Relaxed structures: Fm-3m Ca(111) on P63/mmc Ti2AlN(0001)

4 cells of Ca(111) on 7 of Ti2AlN(0001), with [01-1] along [5-4-10]; the film is strained by +0.2% and +0.2% in the plane and +0.0% along its normal. The learned potential PET-MAD placed the film on the substrate, for up to three pairs of terminations. DFT then relaxed up to 6 Å on each side of the interface, with the rest of the substrate held and the rest of the film rigid, and the same atoms of each slab alone.

The strained slab of Fm-3m Ca(111) alone (Ca16), relaxed in r2SCAN+rVV10:
16
Lattice="-1.4876 7.7296 0 -5.9502 -5.1531 0 0 0 23.04" pbc="T T F"
Ca -3.526 -0.784 6.794
Ca -0.553 1.79 6.798
Ca -4.271 3.081 6.796
Ca -1.294 5.656 6.796
Ca -4.275 -2.943 9.917
Ca -1.299 -0.365 9.918
Ca -5.018 0.922 9.916
Ca -2.043 3.496 9.918
Ca -5.758 -1.232 13.106
Ca -2.783 1.345 13.106
Ca -6.502 2.633 13.106
Ca -3.527 5.21 13.106
Ca -3.532 -0.8 16.246
Ca -0.557 1.776 16.246
Ca -4.276 3.064 16.246
Ca -1.301 5.641 16.246

The interface (Al14Ca16N14Ti28), relaxed in r2SCAN+rVV10:
72
Lattice="-1.4876 7.7296 0 -5.9502 -5.1531 0 0 0 38.4" pbc="T T F"
Ti -5.949 -3.439 7.433
Ti -4.462 -0.863 7.433
Ti -1.487 -0.863 7.433
Ti -5.949 1.714 7.433
Ti -2.974 1.714 7.433
Ti -4.462 4.29 7.433
Ti -1.487 4.29 7.433
N -4.463 -2.576 8.59
N -5.95 0.001 8.59
N -2.975 0.001 8.59
N 0 0.001 8.59
N -4.463 2.577 8.59
N -1.488 2.577 8.59
N -2.975 5.154 8.59
Ti -5.949 -1.719 9.743
Ti -2.974 -1.719 9.743
Ti -4.461 0.857 9.743
Ti -1.486 0.857 9.743
Ti -5.949 3.434 9.743
Ti -2.974 3.434 9.743
Ti -1.486 6.01 9.743
Al -5.95 -3.435 11.964
Al -4.463 -0.859 11.964
Al -1.488 -0.859 11.964
Al -5.95 1.718 11.964
Al -2.975 1.718 11.964
Al -4.463 4.294 11.964
Al -1.488 4.294 11.964
Ti -5.958 -1.716 14.186
Ti -2.965 -1.721 14.193
Ti -4.467 0.861 14.171
Ti -1.485 0.856 14.184
Ti -5.953 3.44 14.184
Ti -2.976 3.452 14.193
Ti -1.502 6.008 14.198
N -4.468 -2.58 15.348
N -2.961 -0.001 15.346
N -4.477 2.59 15.344
N -1.485 2.581 15.35
N -5.963 -0.014 15.351
N -0.004 0.002 15.355
N -2.979 5.155 15.4
Ti -5.952 -3.435 16.513
Ti -4.452 -0.863 16.473
Ti -5.96 1.703 16.485
Ti -2.987 1.731 16.463
Ti -1.466 -0.841 16.568
Ti -4.498 4.304 16.551
Ti -1.492 4.262 16.571
Al -4.432 0.841 18.51
Al -5.713 -1.704 18.819
Al -2.866 -1.516 18.839
Al -1.622 1.119 18.782
Al -6.107 3.193 18.818
Al -3.266 3.416 18.828
Al -1.361 5.813 18.879
Ca -4.693 0.947 21.408
Ca -3.869 -2.958 21.457
Ca -0.923 -0.376 21.458
Ca -1.608 3.511 21.456
Ca -6.15 -3.356 24.723
Ca -3.197 -0.766 24.695
Ca -6.895 0.515 24.706
Ca -3.922 3.074 24.696
Ca -5.418 -1.203 27.921
Ca -2.443 1.373 27.921
Ca -6.161 2.662 27.921
Ca -3.186 5.238 27.921
Ca -3.931 -2.915 31.06
Ca -0.956 -0.339 31.06
Ca -4.675 0.949 31.06
Ca -1.7 3.526 31.06
